Relaxed structures from a DFT study of the aqueous cleavage of the Si-N bond of Si(NH2)F2-N(SiH3)2 (a cluster model of silicon nitride) by HF with H3O⁺; 3 further explicit waters, its parts already together

They can include metastable forms and fragments. Learned potentials proposed many of the starting structures.

The reactants' complex (3 F, 18 H, 2 N, 4 O and 3 Si atoms, charge +1, singlet), relaxed in B3LYP-D4 in a continuum of water:
30
pbc="F F F"
N 0.809 1.093 -1.469
Si 0.756 2.319 -0.177
F 0.064 3.577 -0.856
F 2.276 2.698 0.093
N -0.009 1.769 1.201
Si 0.917 1.136 2.581
Si -1.773 1.781 1.418
F -1.791 0.546 -1.736
O -0.558 -2.174 1.029
O 1.633 -1.335 -0.448
O 0.534 -2.408 -2.749
O -1.684 -1.779 -1.413
H 1.344 1.374 -2.303
H -0.179 0.87 -1.767
H 2.164 0.523 2.076
H 0.052 0.125 3.232
H 1.226 2.225 3.533
H -2.367 2.642 0.376
H -2.041 2.328 2.768
H -2.297 0.401 1.34
H -1.766 -0.575 -1.571
H -0.94 -1.665 1.763
H -0.543 -3.094 1.337
H 0.952 -1.625 0.203
H 2.489 -1.405 0
H 1.211 0.18 -1.112
H 1.117 -2.146 -2
H 0.698 -3.354 -2.886
H -0.918 -2.085 -1.983
H -1.376 -1.941 -0.482

The products' complex (3 F, 18 H, 2 N, 4 O and 3 Si atoms, charge +1, singlet), relaxed in B3LYP-D4 in a continuum of water:
30
pbc="F F F"
N -2.923 0.38 0.948
Si -1.667 0.027 2.354
F -2.89 0.246 3.409
F -1.514 -1.483 1.741
N 1.792 -0.359 -0.774
Si 2.703 -0.478 0.802
Si 2.708 -0.502 -2.343
F -0.601 -0.33 3.591
O -0.769 1.307 1.801
O -0.364 -2.074 -0.887
O -1.784 0.099 -1.75
O 0.078 1.842 -0.768
H -3.736 -0.244 1.009
H -3.292 1.336 0.999
H 3.673 -1.578 0.63
H 3.369 0.825 0.988
H 1.703 -0.763 1.844
H 1.758 -0.134 -3.409
H 3.151 -1.906 -2.431
H 3.845 0.435 -2.247
H -2.538 0.263 -0.008
H 0.027 1.498 2.322
H -1.142 0.836 -1.63
H -0.271 1.803 0.153
H -0.696 -2.157 0.023
H 1.012 -1.087 -0.781
H -2.255 0.273 -2.579
H -0.95 -1.389 -1.291
H 0.323 2.764 -0.935
H 1.25 0.549 -0.783

An intermediate (3 F, 18 H, 2 N, 4 O and 3 Si atoms, charge +1, singlet), relaxed in B3LYP-D4 in a continuum of water:
30
pbc="F F F"
N -1.388 0.055 0.855
Si -0.293 0.926 -0.369
F -1.704 1.466 -1.119
F 0.084 0.087 -1.733
N 0.301 2.507 -0.042
Si 1.812 2.708 0.834
Si -0.624 3.899 -0.586
F 1.029 0.163 0.405
O 0.227 -3.428 -0.041
O 1.204 -2.121 1.928
O -2.211 -2.492 -0.211
O 1.435 -2.358 -2.025
H -1.723 -0.861 0.482
H -0.921 -0.15 1.746
H 2.964 2.123 0.108
H 2.054 4.164 0.973
H 1.746 2.127 2.196
H 0.133 5.113 -0.202
H -1.956 3.97 0.061
H -0.794 3.916 -2.058
H 0.715 -3.049 -0.865
H -0.735 -3.123 -0.11
H 1.045 -1.462 -2.054
H 2.101 -2.392 2.179
H 1.299 -1.24 1.516
H 0.634 -2.955 0.78
H -2.546 -2.455 -1.122
H -2.884 -2.978 0.293
H -2.233 0.599 1.066
H 1.23 -2.758 -2.885

An intermediate (3 F, 18 H, 2 N, 4 O and 3 Si atoms, charge +1, singlet), relaxed in B3LYP-D4 in a continuum of water:
30
pbc="F F F"
N -0.728 0.388 -2.445
Si -0.718 0.244 -0.512
F -0.617 0.403 1.173
F -2.301 0.802 -0.524
N -1.116 -1.497 -0.538
Si 0.164 -2.664 -0.479
Si -2.782 -1.972 -0.52
F 0.972 0.005 -0.632
O 1.798 3.057 0.971
O -0.236 2.148 -0.575
O 2.716 0.637 1.229
O 1.235 -0.292 3.029
H -0.569 1.34 -2.787
H -0.006 -0.201 -2.871
H 1.031 -2.624 -1.687
H 1.045 -2.496 0.706
H -0.426 -4.024 -0.403
H -3.524 -1.466 -1.706
H -3.509 -1.512 0.693
H -2.861 -3.455 -0.549
H -1.624 0.079 -2.835
H 2.366 3.71 0.528
H 0.421 -0.199 2.489
H 2.482 1.625 1.214
H -0.989 2.741 -0.412
H 0.511 2.472 0.001
H 2.225 0.284 0.441
H 2.194 0.227 2.045
H 1.493 3.487 1.788
H 1.35 -1.246 3.168

An intermediate (3 F, 18 H, 2 N, 4 O and 3 Si atoms, charge +1, singlet), relaxed in B3LYP-D4 in a continuum of water:
30
pbc="F F F"
N -2.603 1.61 0.533
Si -0.852 1.07 -0.036
F -1.516 0.296 -1.36
F -0.714 2.53 -0.858
N 0.932 0.56 -0.647
Si 2.198 0.477 0.652
Si 1.491 1.486 -2.11
F -0.198 1.728 1.363
O -1.147 -2.733 -0.34
O -1.03 -0.482 0.867
O 0.931 -2.056 -1.967
O -0.642 -0.715 3.423
H -3.191 1.878 -0.263
H -3.104 0.868 1.032
H 3.353 -0.215 0.035
H 1.695 -0.306 1.792
H 2.577 1.854 1.016
H 1.873 2.846 -1.69
H 0.443 1.461 -3.142
H 2.691 0.764 -2.592
H 0.304 -0.759 3.637
H 0.843 -0.413 -1.011
H -1.103 -1.396 0.408
H -0.38 -2.644 -0.956
H -0.849 -0.575 1.857
H -0.934 -3.483 0.238
H 1.786 -2.51 -1.904
H 0.731 -2.021 -2.916
H -2.57 2.419 1.161
H -1.017 -1.538 3.778

An intermediate (3 F, 18 H, 2 N, 4 O and 3 Si atoms, charge +1, singlet), relaxed in B3LYP-D4 in a continuum of water:
30
pbc="F F F"
N 1.8 1.562 -1.516
Si 0.935 -0.12 -1.166
F 2.435 -0.878 -0.971
F -0.57 0.644 -1.334
N 0 -1.84 -0.91
Si 1.085 -3.292 -1.049
Si -1.062 -1.886 0.568
F 0.968 -0.441 -2.818
O 0.864 0.185 0.555
O -2.034 0.886 3.348
O -0.354 2.033 1.738
O -1.555 2.994 -0.335
H 2.795 1.443 -1.732
H 1.383 2.048 -2.317
H 1.814 -3.238 -2.327
H 1.962 -3.327 0.133
H 0.182 -4.467 -1.031
H -1.828 -0.64 0.705
H -0.206 -2.185 1.731
H -1.99 -3.018 0.337
H 1.746 2.203 -0.719
H 0.167 1.259 1.264
H -1.157 3.794 -0.714
H 1.642 -0.115 1.048
H -2.728 0.413 2.86
H -2.509 1.502 3.929
H -1.036 1.609 2.362
H -0.858 2.509 0.99
H -1.259 2.257 -0.907
H -0.635 -1.894 -1.721

An intermediate (3 F, 18 H, 2 N, 4 O and 3 Si atoms, charge +1, singlet), relaxed in B3LYP-D4 in a continuum of water:
30
pbc="F F F"
N -2.193 1.24 1.003
Si -0.61 1.151 -0.009
F -1.215 -0.123 -0.815
F -0.89 2.647 -0.567
N 0.987 1.063 -1.035
Si 2.039 2.55 -0.905
Si 0.76 0.537 -2.769
F 0.233 0.916 1.349
O -1.327 -2.759 0.471
O 1.146 -2.486 1.682
O 2.615 -0.85 0.09
O -2.468 -1.186 2.446
H -3.025 1.38 0.418
H -2.354 0.365 1.557
H 1.858 3.115 0.444
H 1.598 3.48 -1.962
H 3.424 2.095 -1.131
H -0.44 1.219 -3.285
H 0.643 -0.931 -2.782
H 1.974 0.985 -3.485
H -3.384 -1.442 2.632
H 1.571 0.287 -0.596
H 0.261 -2.605 1.267
H -1.624 -3.649 0.224
H 0.968 -2.062 2.536
H -1.375 -2.231 -0.343
H 2.094 -1.469 0.666
H 3.063 -1.414 -0.557
H -2.181 2.016 1.675
H -2.148 -1.838 1.781
